Relaxed crystal structures

MgZnSeS (P3m1), relaxed in HSE06:
{"group": "P3m1", "cell": {"a": 4.034, "c": 6.534}, "sites": [["Mg", "1a", 0, 0, 0], ["Zn", "1b", "1/3", "2/3", 0.4741], ["Se", "1a", 0, 0, 0.6023], ["S", "1b", "1/3", "2/3", 0.1139]]}

CaZnSeS (P3m1), relaxed in HSE06:
{"group": "P3m1", "cell": {"a": 4.271, "c": 6.904}, "sites": [["Ca", "1a", 0, 0, 0], ["Zn", "1b", "1/3", "2/3", 0.4738], ["Se", "1a", 0, 0, 0.5812], ["S", "1b", "1/3", "2/3", 0.1358]]}

MgZnTeS (P3m1), relaxed in HSE06:
{"group": "P3m1", "cell": {"a": 4.206, "c": 6.78}, "sites": [["Mg", "1a", 0, 0, 0], ["Zn", "1b", "1/3", "2/3", 0.4364], ["Te", "1a", 0, 0, 0.5822], ["S", "1b", "1/3", "2/3", 0.0888]]}

MgZnTe2 (P3m1), relaxed in HSE06:
{"group": "P3m1", "cell": {"a": 4.449, "c": 7.332}, "sites": [["Mg", "1a", 0, 0, 0], ["Zn", "1b", "1/3", "2/3", 0.5009], ["Te", "1a", 0, 0, 0.6171], ["Te", "1b", "1/3", "2/3", 0.1371]]}

MgCdTeS (P3m1), relaxed in HSE06:
{"group": "P3m1", "cell": {"a": 4.33, "c": 7.107}, "sites": [["Mg", "1a", 0, 0, 0], ["Cd", "1b", "1/3", "2/3", 0.4375], ["Te", "1a", 0, 0, 0.6039], ["S", "1b", "1/3", "2/3", 0.0792]]}

MgCdSeS (Pmn21), relaxed in HSE06:
{"group": "Pmn2_1", "cell": {"a": 4.178, "b": 7.281, "c": 6.757}, "sites": [["Mg", "2a", 0, 0.0688, 0], ["S", "2a", 0, 0.0687, 0.3665], ["Cd", "2a", 0, 0.4032, 0.4796], ["Se", "2a", 0, 0.4021, 0.8713]]}

MgZnTeSe (P3m1), relaxed in HSE06:
{"group": "P3m1", "cell": {"a": 4.297, "c": 6.978}, "sites": [["Mg", "1a", 0, 0, 0], ["Zn", "1b", "1/3", "2/3", 0.4622], ["Te", "1a", 0, 0, 0.5956], ["Se", "1b", "1/3", "2/3", 0.1069]]}
